Relaxed surfaces of Pb3SnTe4 (P4/mmm)

Miller indices refer to the conventional cell with roughly a = 4.6 Å, c = 13.0 Å. A slab's termination, or an adsorbate's site, needn't be the most stable one. Unless it was free, the lattice is the bulk crystal's, which may come from another functional.

A (110) slab (9 Pb, 3 Sn and 12 Te atoms), relaxed in RPBE:
24
Lattice="6.6152 0 0 0 13.2309 0 0 0 21.0352" pbc="T T F"
Te 0 0 7.237
Te 3.308 3.356 7.237
Te 3.308 9.874 7.237
Te 0 6.615 7.332
Pb 3.308 0 7.37
Pb 0 3.321 7.368
Sn 3.308 6.615 7.443
Pb 0 9.91 7.368
Pb 0 0 10.518
Te 3.308 0 10.518
Te 0 3.346 10.518
Pb 3.308 3.31 10.518
Sn 0 6.615 10.518
Te 3.308 6.615 10.518
Te 0 9.885 10.518
Pb 3.308 9.92 10.518
Sn 3.308 6.615 13.593
Pb 3.308 0 13.665
Pb 0 3.321 13.667
Te 0 6.615 13.703
Pb 0 9.91 13.667
Te 0 0 13.799
Te 3.308 3.356 13.799
Te 3.308 9.874 13.799

A (110) slab with H added as an adsorbate (1 H, 9 Pb, 3 Sn and 12 Te atoms), relaxed in RPBE with the first 16 atoms held:
25
Lattice="6.6152 0 0 0 13.2309 0 0 0 21.0352" pbc="T T F"
Te 0 0 5.987
Te 3.308 3.356 5.987
Te 3.308 9.874 5.987
Pb 3.308 0 6.12
Pb 0 3.321 6.118
Te 0 6.615 6.082
Pb 0 9.91 6.118
Sn 3.308 6.615 6.193
Pb 0 0 9.268
Te 3.308 0 9.268
Te 0 3.346 9.268
Pb 3.308 3.31 9.268
Sn 0 6.615 9.268
Te 3.308 6.615 9.268
Te 0 9.885 9.268
Pb 3.308 9.92 9.268
Pb 0.039 3.197 12.439
Pb 0.088 9.77 12.442
Pb 3.429 13.001 12.473
Te 6.612 0.026 12.587
Te 3.389 3.422 12.643
Te 0.008 6.622 12.554
Te 3.309 9.849 12.612
Sn 3.707 6.4 12.898
H 3.618 6.501 14.675

A (110) slab with H added as an adsorbate (1 H, 9 Pb, 3 Sn and 12 Te atoms), relaxed in RPBE with the first 16 atoms held:
25
Lattice="6.6152 0 0 0 13.2309 0 0 0 21.0352" pbc="T T F"
Te 0 0 5.987
Te 3.308 3.356 5.987
Te 3.308 9.874 5.987
Pb 3.308 0 6.12
Pb 0 3.321 6.118
Te 0 6.615 6.082
Pb 0 9.91 6.118
Sn 3.308 6.615 6.193
Pb 0 0 9.268
Te 3.308 0 9.268
Te 0 3.346 9.268
Pb 3.308 3.31 9.268
Sn 0 6.615 9.268
Te 3.308 6.615 9.268
Te 0 9.885 9.268
Pb 3.308 9.92 9.268
Pb 3.261 0.472 12.434
Pb 0.066 3.527 12.44
Sn 3.546 6.686 12.385
Pb 0.033 10.099 12.444
Te 0.014 0.036 12.549
Te 6.536 6.653 12.473
Te 3.274 3.664 12.599
Te 3.304 9.774 12.659
H 3.314 11.688 12.883

A (110) slab with H added as an adsorbate (1 H, 9 Pb, 3 Sn and 12 Te atoms), relaxed in RPBE with the first 16 atoms held:
25
Lattice="6.6152 0 0 0 13.2309 0 0 0 21.0352" pbc="T T F"
Te 0 0 5.987
Te 3.308 3.356 5.987
Te 3.308 9.874 5.987
Pb 3.308 0 6.12
Pb 0 3.321 6.118
Te 0 6.615 6.082
Pb 0 9.91 6.118
Sn 3.308 6.615 6.193
Pb 0 0 9.268
Te 3.308 0 9.268
Te 0 3.346 9.268
Pb 3.308 3.31 9.268
Sn 0 6.615 9.268
Te 3.308 6.615 9.268
Te 0 9.885 9.268
Pb 3.308 9.92 9.268
Pb 3.306 0.002 12.469
Pb 6.614 3.16 12.459
Sn 3.305 6.618 12.462
Pb 6.614 10.068 12.458
Te 3.304 3.35 12.597
Te 3.304 9.878 12.598
Te 6.612 0 12.669
Te 0.002 6.615 12.808
H 0.006 6.627 14.498

A (110) slab with H added as an adsorbate (1 H, 9 Pb, 3 Sn and 12 Te atoms), relaxed in RPBE with the first 16 atoms held:
25
Lattice="6.6152 0 0 0 13.2309 0 0 0 21.0352" pbc="T T F"
Te 0 0 5.987
Te 3.308 3.356 5.987
Te 3.308 9.874 5.987
Pb 3.308 0 6.12
Pb 0 3.321 6.118
Te 0 6.615 6.082
Pb 0 9.91 6.118
Sn 3.308 6.615 6.193
Pb 0 0 9.268
Te 3.308 0 9.268
Te 0 3.346 9.268
Pb 3.308 3.31 9.268
Sn 0 6.615 9.268
Te 3.308 6.615 9.268
Te 0 9.885 9.268
Pb 3.308 9.92 9.268
Sn 3.538 6.478 12.379
Pb 0.045 3.135 12.462
Te 6.46 6.667 12.492
Pb 6.543 9.86 12.451
Te 0.033 0.052 12.638
Te 3.328 3.427 12.627
Te 3.311 9.896 12.63
Pb 3.345 13.047 13.119
H 3.355 13.02 15.003

A (110) slab (9 Pb, 3 Sn and 12 Te atoms), relaxed in RPBE with the first 16 atoms held:
24
Lattice="6.6152 0 0 0 13.2309 0 0 0 21.0352" pbc="T T F"
Te 0 0 5.987
Te 3.308 3.356 5.987
Te 3.308 9.874 5.987
Pb 3.308 0 6.12
Pb 0 3.321 6.118
Te 0 6.615 6.082
Pb 0 9.91 6.118
Sn 3.308 6.615 6.193
Pb 0 0 9.268
Te 3.308 0 9.268
Te 0 3.346 9.268
Pb 3.308 3.31 9.268
Sn 0 6.615 9.268
Te 3.308 6.615 9.268
Te 0 9.885 9.268
Pb 3.308 9.92 9.268
Pb 6.576 3.163 12.447
Sn 3.563 6.417 12.39
Pb 6.536 9.773 12.446
Te 6.557 6.622 12.496
Pb 3.378 13.028 12.458
Te 6.601 0.012 12.582
Te 3.391 3.394 12.579
Te 3.317 9.931 12.584
